Relaxed structures from a DFT study of an ordered monolayer of the phosphonic acid C8H19O3P (R-PO(OH)2 → RPO3H* + ½ H2, R = octyl) on bare Ru(0001)

They can include metastable forms, forms that only their symmetry keeps from distorting, and reference structures, such as a clean host or a free molecule. Many lattices were held, and may come from another functional. Learned potentials proposed many of the starting structures, and made any amorphous part.

A slab (16 C, 36 H, 6 O, 2 P and 28 Ru atoms), relaxed in rev-vdW-DF2 with the first 14 atoms held:
88
Lattice="-9.4395 2.3357 0 0 -4.6713 0 0 0 42" pbc="T T F"
Ru -5.394 -3.114 1
Ru -2.697 -3.114 1
Ru 0 -3.114 1
Ru -6.742 -0.779 1
Ru -4.045 -0.779 1
Ru -1.349 -0.779 1
Ru -8.091 1.557 1
Ru -1.349 -3.893 3.126
Ru -8.091 -1.557 3.126
Ru -5.394 -1.557 3.126
Ru -2.697 -1.557 3.126
Ru 0 -1.557 3.126
Ru -6.742 0.779 3.126
Ru -4.045 0.779 3.126
Ru -5.392 -3.117 5.275
Ru -2.701 -3.112 5.293
Ru 0.001 -3.12 5.274
Ru -6.738 -0.782 5.269
Ru -4.039 -0.782 5.285
Ru -1.352 -0.779 5.283
Ru -8.086 1.554 5.266
Ru -1.348 -3.891 7.329
Ru -8.054 -1.564 7.329
Ru -5.413 -1.566 7.335
Ru -9.428 0.778 7.311
Ru -6.742 0.776 7.287
Ru -4.066 0.768 7.338
Ru -2.694 -1.559 7.354
O -0.017 -1.609 9.458
O -7.997 -1.42 9.48
O -2.73 -1.442 9.547
O -4.293 0.637 9.549
O -1.115 -3.911 9.632
H -5.007 -2.678 9.749
O -5.267 -1.687 9.675
H -0.91 -0.235 9.713
P -9.231 -0.692 9.981
P -3.991 -0.774 10.067
H -7.885 1.204 11.559
C -9.17 -0.538 11.77
C -3.99 -0.722 11.88
H -2.714 -3.649 11.961
H -0.68 -2.394 12.07
H -7.045 -0.268 12.05
H -9.148 -1.539 12.232
H -4.949 -0.254 12.166
C -7.971 0.313 12.21
H -4.02 -1.762 12.254
H -1.877 -0.488 12.304
C -2.82 0.059 12.491
H -6.872 -2.149 13.493
C -8.094 0.742 13.668
H -9.055 1.277 13.805
C -2.996 0.307 13.995
H -5.995 1.09 14.047
H -1.746 -2.602 14.06
H -3.949 0.845 14.158
C -6.954 1.634 14.151
H -8.161 -0.151 14.318
H -0.903 -4.09 14.49
H -3.101 -0.66 14.527
C -1.861 -3.551 14.619
H -5.927 -0.802 15.471
C -7.137 -2.594 15.6
H -8.108 -2.069 15.698
H -5.053 -2.226 16.037
C -2.067 -3.227 16.1
C -6.02 -1.693 16.121
H -0.821 -1.459 16.094
H -3.025 -2.686 16.224
H -7.218 1.185 16.248
H -9.421 -0.589 16.6
C -0.941 -2.381 16.696
H -2.174 0.507 16.678
H -4.976 0.536 17.449
C -6.232 -1.246 17.568
H -7.199 -0.716 17.638
H -4.151 -0.896 18.097
C -5.109 -0.352 18.089
H -9.33 2.104 18.134
H -6.331 -2.137 18.215
C -1.166 -2.002 18.16
H -2.123 -1.456 18.246
C -0.04 -1.143 18.736
H -8.523 0.644 18.742
H -1.286 -2.92 18.765
H -5.303 -0.003 19.116
H -0.253 -0.835 19.771

A slab (16 C, 36 H, 6 O, 2 P and 28 Ru atoms), relaxed in rev-vdW-DF2 with the first 14 atoms held:
88
Lattice="-9.4395 2.3357 0 0 -4.6713 0 0 0 42" pbc="T T F"
Ru -5.394 -3.114 1
Ru -2.697 -3.114 1
Ru 0 -3.114 1
Ru -6.742 -0.779 1
Ru -4.045 -0.779 1
Ru -1.349 -0.779 1
Ru -8.091 1.557 1
Ru -1.349 -3.893 3.126
Ru -8.091 -1.557 3.126
Ru -5.394 -1.557 3.126
Ru -2.697 -1.557 3.126
Ru 0 -1.557 3.126
Ru -6.742 0.779 3.126
Ru -4.045 0.779 3.126
Ru -5.393 -3.12 5.284
Ru -2.693 -3.115 5.284
Ru -9.434 -0.782 5.269
Ru -6.747 -0.777 5.271
Ru -4.04 -0.777 5.285
Ru -1.35 -0.782 5.278
Ru -8.089 1.559 5.269
Ru -1.324 -3.907 7.327
Ru -8.084 -1.566 7.291
Ru -5.414 -1.561 7.321
Ru -2.69 -1.564 7.338
Ru -9.412 0.767 7.328
Ru -6.768 0.777 7.343
Ru -4.043 0.788 7.34
O -1.12 -4.048 9.523
O -2.665 -1.491 9.541
O -6.768 0.659 9.506
O -4.154 0.866 9.495
O -5.317 -1.41 9.579
H -0.399 -2.689 9.718
H -4.373 -1.749 9.705
O -0.139 -1.698 9.652
P -1.414 -0.784 10.043
P -5.418 0.17 9.994
C -1.421 -0.716 11.848
C -5.353 0.097 11.801
H -4.088 -2.837 12.008
H -9.346 -1.504 11.963
H -4.609 -0.686 12.024
H -2.29 -0.092 12.13
H -1.616 -1.737 12.226
H -6.328 -0.283 12.156
H -8.718 1.536 12.196
C -0.13 -0.139 12.444
C -4.95 -3.293 12.531
H -5.774 -2.562 12.492
C -0.234 -4.611 13.957
H -8.212 -0.683 14.041
H -3.794 0.27 13.963
C -4.564 1.064 13.978
H -1.119 -3.98 14.176
H -3.193 -1.954 14.251
H -7.554 -2.282 14.424
H -0.43 -0.913 14.451
H -5.434 0.621 14.502
C -8.435 -1.628 14.578
C -4.022 -2.442 14.801
H -4.802 -1.67 14.934
H -2.742 -3.694 15.999
C -8.605 -1.332 16.069
H -0.06 -3.028 16.208
C -3.516 -2.92 16.162
H -7.173 0.289 16.158
H -2.118 -1.307 16.543
H -8.821 -2.275 16.61
H -6.502 -1.289 16.595
H -4.342 -3.432 16.692
C -7.398 -0.647 16.71
C -2.941 -1.833 17.068
H -3.712 -1.066 17.271
H -1.643 -3.155 18.171
C -7.603 -0.32 18.189
H -8.506 0.31 18.296
H -6.183 1.332 18.294
C -2.419 -2.399 18.389
H -7.819 -1.254 18.742
H -5.5 -0.24 18.771
C -6.405 0.388 18.821
H -3.238 -2.944 18.895
H -1.031 -0.781 18.855
C -1.853 -1.34 19.333
H -2.624 -0.607 19.62
H -6.586 0.631 19.88
H -1.459 -1.792 20.256

A slab (16 C, 36 H, 6 O, 2 P and 28 Ru atoms), relaxed in rev-vdW-DF2 with the first 14 atoms held:
88
Lattice="-9.4395 2.3357 0 0 -4.6713 0 0 0 42" pbc="T T F"
Ru -5.394 -3.114 1
Ru -2.697 -3.114 1
Ru 0 -3.114 1
Ru -6.742 -0.779 1
Ru -4.045 -0.779 1
Ru -1.349 -0.779 1
Ru -8.091 1.557 1
Ru -1.349 -3.893 3.126
Ru -8.091 -1.557 3.126
Ru -5.394 -1.557 3.126
Ru -2.697 -1.557 3.126
Ru 0 -1.557 3.126
Ru -6.742 0.779 3.126
Ru -4.045 0.779 3.126
Ru -5.391 -3.122 5.28
Ru -2.697 -3.116 5.282
Ru -9.436 -0.78 5.271
Ru -6.748 -0.776 5.275
Ru -4.04 -0.777 5.281
Ru -1.346 -0.784 5.28
Ru -8.089 1.556 5.273
Ru -1.337 -3.905 7.325
Ru -8.094 -1.554 7.292
Ru -5.41 -1.557 7.306
Ru -2.698 -1.57 7.331
Ru -9.404 0.769 7.342
Ru -4.047 0.767 7.338
Ru -6.761 0.794 7.357
O -1.395 -4.015 9.499
O -5.533 -1.44 9.519
O -4.1 0.632 9.486
O -9.372 0.858 9.5
H -2.251 -2.661 9.722
O -2.487 -1.668 9.652
O -6.641 0.913 9.66
H -6.167 -2.206 9.778
P -1.173 -0.769 10.009
P -5.403 0.082 10.038
H -9.199 -1.33 11.768
C -1.133 -0.677 11.813
C -5.234 -0.087 11.825
H -4.009 -2.985 11.977
H -4.458 -0.859 11.958
H -2.058 -0.154 12.118
H -8.434 1.792 12.142
H -1.184 -1.703 12.222
H -6.176 -0.492 12.237
C -9.336 -2.269 12.339
C -4.815 -3.478 12.552
H -5.663 -2.772 12.584
C -0.024 -4.289 13.831
H -8.087 -0.283 13.834
H -3.504 0.152 13.906
H -0.939 -3.683 13.991
C -4.328 0.888 13.968
H -3.062 -2.041 14.179
H -7.353 -1.824 14.312
C -8.268 -1.207 14.421
H -0.185 -0.559 14.397
H -5.136 0.386 14.533
C -3.842 -2.574 14.76
H -4.671 -1.854 14.893
C -8.468 -0.841 15.892
H -7.084 0.825 15.92
H -2.44 -3.678 15.973
H -9.384 -0.224 15.989
C -3.28 -2.974 16.123
H -2.029 -1.236 16.449
H -6.376 -0.712 16.441
H -8.662 -1.763 16.475
C -7.29 -0.089 16.513
H -4.053 -3.541 16.675
C -2.807 -1.811 16.99
H -3.644 -1.106 17.154
H -6.105 -2.712 18.029
C -7.525 0.301 17.973
H -8.432 0.93 18.035
H -1.416 -2.969 18.163
C -2.256 -2.272 18.339
H -7.747 -0.608 18.562
H -5.437 0.411 18.599
C -6.342 1.042 18.596
H -1.009 -0.531 18.749
H -3.033 -2.86 18.861
C -1.794 -1.13 19.239
H -2.627 -0.448 19.475
H -6.548 1.334 19.637
H -1.386 -1.503 20.191

A slab (8 C, 18 H, 3 O, 1 P and 16 Ru atoms), relaxed in rev-vdW-DF2 with the first 8 atoms held:
46
Lattice="-5.394 0 0 0 -4.6713 0 0 0 42" pbc="T T F"
Ru -2.697 -3.114 1
Ru 0 -3.114 1
Ru -4.045 -0.779 1
Ru -1.349 -0.779 1
Ru -4.045 -3.893 3.126
Ru -1.349 -3.893 3.126
Ru -2.697 -1.557 3.126
Ru 0 -1.557 3.126
Ru -5.391 -3.126 5.273
Ru -2.697 -3.117 5.272
Ru -4.044 -0.784 5.271
Ru -1.355 -0.781 5.27
Ru -4.016 -3.899 7.343
Ru -1.367 -3.898 7.341
Ru -2.697 -1.559 7.296
Ru -0.012 -1.568 7.321
O -3.97 -3.701 9.497
O -0.185 -1.654 9.496
O -1.116 -3.978 9.754
H -0.844 -0.298 9.786
P -5.224 -3.044 10.047
H -3.75 -1.129 11.488
C -5.05 -2.843 11.83
H -2.901 -2.611 11.927
H -0.57 -2.336 12.186
C -3.798 -2.009 12.159
H -5.014 -3.835 12.315
H -2.476 -4.52 13.278
C -3.779 -1.546 13.616
H -1.638 -1.305 13.825
H -4.693 -0.955 13.819
C -2.555 -0.704 13.977
H -3.834 -2.424 14.29
H -1.246 -3.189 15.122
C -2.588 -0.193 15.418
H -3.497 -4.25 15.565
H -0.451 -4.667 15.674
C -1.358 -4.048 15.813
H -2.692 -1.053 16.108
H -5.371 -1.911 16.956
C -1.403 -3.538 17.254
H -2.297 -2.902 17.386
H -4.651 -3.399 17.613
C -0.15 -2.754 17.647
H -1.535 -4.395 17.94
H -0.227 -2.344 18.666

A slab (8 C, 18 H, 3 O, 1 P and 16 Ru atoms), relaxed in rev-vdW-DF2 with the first 8 atoms held:
46
Lattice="-5.394 0 0 0 -4.6713 0 0 0 42" pbc="T T F"
Ru -2.697 -3.114 1
Ru 0 -3.114 1
Ru -4.045 -0.779 1
Ru -1.349 -0.779 1
Ru -4.045 -3.893 3.126
Ru -1.349 -3.893 3.126
Ru -2.697 -1.557 3.126
Ru 0 -1.557 3.126
Ru -2.695 -3.123 5.277
Ru 0 -3.116 5.272
Ru -4.05 -0.783 5.273
Ru -1.347 -0.784 5.275
Ru -4.062 -3.897 7.339
Ru -1.321 -3.896 7.342
Ru -2.706 -1.568 7.338
Ru -0.001 -1.561 7.298
O -1.295 -3.72 9.487
O -3.849 -3.979 9.635
O -2.868 -1.66 9.582
H -3.609 -0.299 9.735
P -2.553 -3.084 10.051
H -0.547 -4.137 11.759
C -2.487 -3.193 11.866
H -3.146 -4.038 12.134
H -2.954 -2.288 12.294
C -1.081 -3.445 12.435
H -0.496 -2.506 12.434
H -4.659 -0.431 13.63
C -1.135 -4.048 13.841
H -1.787 -0.272 13.813
C -5.159 -4.457 14.381
H -4.514 -3.563 14.492
H -1.621 -3.343 14.545
H -3.359 -1.598 15.461
H -0.485 -1.43 15.585
C -5.23 -0.541 15.709
C -3.864 -0.982 16.233
H -3.218 -0.094 16.378
H -0.336 -4.58 16.469
H -2.031 -2.814 17.286
H -4.576 -2.666 17.386
C -3.935 -1.777 17.538
C -2.56 -2.213 18.046
H -1.925 -1.34 18.272
H -4.44 -1.167 18.31
H -2.635 -2.82 18.961

A slab (8 C, 18 H, 3 O, 1 P and 16 Ru atoms), relaxed in rev-vdW-DF2 with the first 8 atoms held:
46
Lattice="-5.394 0 0 0 -4.6713 0 0 0 42" pbc="T T F"
Ru -2.697 -3.114 1
Ru 0 -3.114 1
Ru -4.045 -0.779 1
Ru -1.349 -0.779 1
Ru -4.045 -3.893 3.126
Ru -1.349 -3.893 3.126
Ru -2.697 -1.557 3.126
Ru 0 -1.557 3.126
Ru -2.692 -3.116 5.269
Ru -0.001 -3.12 5.269
Ru -4.048 -0.789 5.272
Ru -1.351 -0.781 5.269
Ru -4.033 -3.903 7.322
Ru -1.35 -3.895 7.293
Ru -2.681 -1.561 7.338
Ru -0.031 -1.563 7.335
O -3.878 -3.985 9.516
O -0.085 -1.372 9.474
O -2.939 -1.634 9.746
H -3.207 -2.625 9.783
P -4.233 -0.712 10.042
C -4.488 -0.567 11.821
H -0.053 -0.021 11.873
H -2.783 -3.873 11.974
H -4.687 -1.58 12.215
C -3.396 -4.518 12.632
H -1.911 -1.428 12.725
H -3.886 -3.831 13.347
C -2.488 -0.79 13.422
H -0.902 -4.024 13.775
H -3.115 -1.479 14.02
C -1.544 -0.039 14.361
H -0.076 -1.619 14.56
H -2.143 -4.056 15.025
C -0.67 -0.954 15.217
H -4.474 -4.196 15.561
H -1.318 -1.625 15.814
C -5.127 -0.194 16.155
H -3.663 -1.769 16.369
H -0.328 -4.198 16.808
C -4.259 -1.105 17.023
H -2.672 -4.325 17.392
H -4.912 -1.773 17.615
C -3.331 -0.332 17.959
H -2.69 -1.007 18.548
H -3.907 -4.385 18.667

A slab (8 C, 18 H, 3 O, 1 P and 16 Ru atoms), relaxed in rev-vdW-DF2 with the first 8 atoms held:
46
Lattice="2.697 4.6713 0 -2.697 4.6713 0 0 0 42" pbc="T T F"
Ru 0 1.557 1
Ru -1.348 3.893 1
Ru 1.348 3.893 1
Ru 0 6.228 1
Ru 0 3.114 3.126
Ru -1.349 5.45 3.126
Ru 1.348 5.45 3.126
Ru 0 7.786 3.126
Ru 0 1.559 5.273
Ru -1.352 3.882 5.271
Ru 1.348 3.898 5.277
Ru 0.004 6.233 5.283
Ru -0.001 3.116 7.288
Ru -1.339 5.428 7.309
Ru 1.352 5.463 7.347
Ru -0.021 7.79 7.348
O -0.193 7.729 9.542
O -1.199 5.341 9.554
O 1.325 5.613 9.569
H -2.138 5.545 9.828
P 0.047 6.314 10.031
H -0.093 4.042 11.617
C -0.08 6.206 11.83
H -1.12 6.486 12.083
H 0.569 6.977 12.281
H 1.345 4.675 12.414
C 0.248 4.796 12.353
H -0.223 2.355 13.495
H -1.505 4.568 13.59
C -0.404 4.502 13.705
C -0.038 3.129 14.267
H -0.132 5.287 14.438
H 1.051 3.091 14.472
H 2.114 5.292 15.327
H 0.798 7.454 15.308
C -0.813 2.764 15.532
C -0.439 1.397 16.104
H 0.643 1.382 16.344
H -0.652 3.542 16.302
H 0.379 5.699 17.105
H 1.706 3.529 17.169
C 1.458 5.69 17.351
C 1.848 4.326 17.918
H 1.599 6.469 18.123
H -2.484 4.31 18.215
H 1.249 4.065 18.804

A slab (8 C, 18 H, 3 O, 1 P and 20 Ru atoms), relaxed in rev-vdW-DF2 with the first 10 atoms held:
50
Lattice="-6.7425 -2.3357 0 0 -4.6713 0 0 0 42" pbc="T T F"
Ru -4.045 -5.45 1
Ru -5.394 -3.114 1
Ru -2.697 -3.114 1
Ru 0 -3.114 1
Ru -1.349 -0.779 1
Ru -5.394 -6.228 3.126
Ru -4.045 -3.893 3.126
Ru -1.349 -3.893 3.126
Ru -2.697 -1.557 3.126
Ru 0 -1.557 3.126
Ru -6.741 -5.457 5.272
Ru -4.043 -5.456 5.277
Ru -5.391 -3.116 5.279
Ru -2.698 -3.121 5.276
Ru -1.346 -0.786 5.27
Ru -4.06 -3.904 7.339
Ru -1.31 -3.894 7.309
Ru -0.017 -1.556 7.311
Ru -5.437 -6.236 7.356
Ru -2.655 -1.567 7.354
O -4.192 -3.99 9.501
O -2.59 -1.373 9.489
O -5.11 -6.302 9.9
H -4.831 -2.618 9.874
P -3.813 -5.361 10.09
H -2.195 -3.408 11.341
H -1.339 -4.918 11.626
C -3.488 -5.086 11.842
C -2.174 -4.298 11.998
H -4.346 -4.531 12.262
H -3.438 -1.388 12.362
H -0.591 -2.228 12.906
H -6.496 -6.085 13.224
C -1.902 -3.865 13.438
C -0.582 -3.106 13.582
H -2.734 -3.23 13.799
H -1.892 -4.754 14.101
H -5.701 -3.366 14.481
H -4.883 -4.896 14.827
C -0.296 -2.649 15.013
C -5.711 -4.241 15.163
H -1.121 -1.999 15.362
H -0.299 -3.529 15.686
H -4.062 -2.156 16.056
H -3.255 -3.688 16.461
C -5.432 -3.769 16.591
C -4.1 -3.031 16.727
H -6.259 -3.114 16.922
H -5.445 -4.642 17.27
H -3.936 -2.672 17.755

A slab (8 C, 18 H, 3 O, 1 P and 20 Ru atoms), relaxed in rev-vdW-DF2 with the first 10 atoms held:
50
Lattice="-6.7425 -2.3357 0 0 -4.6713 0 0 0 42" pbc="T T F"
Ru -4.045 -5.45 1
Ru -5.394 -3.114 1
Ru -2.697 -3.114 1
Ru 0 -3.114 1
Ru -1.349 -0.779 1
Ru -5.394 -6.228 3.126
Ru -4.045 -3.893 3.126
Ru -1.349 -3.893 3.126
Ru -2.697 -1.557 3.126
Ru 0 -1.557 3.126
Ru -4.045 -5.456 5.272
Ru -5.388 -3.119 5.272
Ru -2.691 -3.119 5.285
Ru 0 -3.118 5.28
Ru -1.348 -0.784 5.283
Ru -5.366 -6.233 7.308
Ru -4.076 -3.896 7.314
Ru -1.333 -3.909 7.349
Ru -6.7 -3.902 7.359
Ru -2.741 -1.563 7.373
O -2.759 -1.377 9.549
O -1.156 -4.007 9.559
O -0.199 -1.66 9.659
H -0.451 -2.652 9.75
P -1.484 -0.741 10.079
H -2.72 -2.531 11.88
C -1.467 -0.743 11.894
H -4.306 -5.286 12.099
H -1.624 -4.378 12.235
H -0.432 -1.007 12.174
C -2.481 -1.694 12.56
C -3.782 -5.684 12.989
H -5.026 -2.782 13.101
H -2.01 -2.132 13.458
H -6.543 -5.51 13.587
H -3.537 -4.814 13.629
C -4.699 -1.961 13.767
C -5.918 -5.951 14.389
H -4.114 -2.443 14.576
H -0.378 -0.735 14.624
H -5.58 -5.103 15.014
H -1.837 -3.382 15.098
C -0.031 -4.557 15.242
C -1.238 -3.873 15.887
H -6.141 -2.665 16.036
H -2.54 -0.949 16.024
H -0.885 -3.06 16.547
C -2.135 -4.826 16.675
H -2.989 -4.296 17.127
H -1.58 -0.646 17.491

A slab (8 C, 18 H, 3 O, 1 P and 20 Ru atoms), relaxed in rev-vdW-DF2 with the first 10 atoms held:
50
Lattice="-6.7425 -2.3357 0 0 -4.6713 0 0 0 42" pbc="T T F"
Ru -4.045 -5.45 1
Ru -5.394 -3.114 1
Ru -2.697 -3.114 1
Ru 0 -3.114 1
Ru -1.349 -0.779 1
Ru -5.394 -6.228 3.126
Ru -4.045 -3.893 3.126
Ru -1.349 -3.893 3.126
Ru -2.697 -1.557 3.126
Ru 0 -1.557 3.126
Ru -4.048 -5.455 5.271
Ru -5.4 -3.12 5.278
Ru -2.692 -3.12 5.265
Ru 0 -3.115 5.276
Ru -1.342 -0.778 5.282
Ru -5.362 -6.227 7.342
Ru -3.987 -3.894 7.311
Ru -1.387 -3.893 7.323
Ru -2.688 -1.549 7.32
Ru -0.023 -1.561 7.386
O -5.051 -5.944 9.391
O -0.035 -1.667 9.568
P -6.081 -5.201 10.258
H -0.318 -0.158 10.329
O -0.421 -3.921 10.764
H -4.658 -3.663 11.262
H -3.68 -1.406 11.546
C -5.199 -4.535 11.679
C -4.2 -5.501 12.332
H -5.931 -4.139 12.406
H -2.606 -4.062 12.486
H -4.74 -6.232 12.962
H -1.711 -1.689 13.114
C -3.154 -4.748 13.159
H -0.479 -4.301 13.794
H -3.658 -4.11 13.911
C -2.149 -0.995 13.858
C -1.029 -4.89 14.554
H -2.674 -1.633 14.596
H -6.361 -4.202 14.653
H -1.474 -4.15 15.247
H -5.105 -2.09 15.194
C -0.048 -1.1 15.329
C -5.656 -2.642 15.979
H -4.222 -4.284 16.138
H -0.596 -1.664 16.108
H -6.089 -6.541 16.641
C -4.681 -3.51 16.775
H -3.867 -2.908 17.211
H -5.195 -4.027 17.602
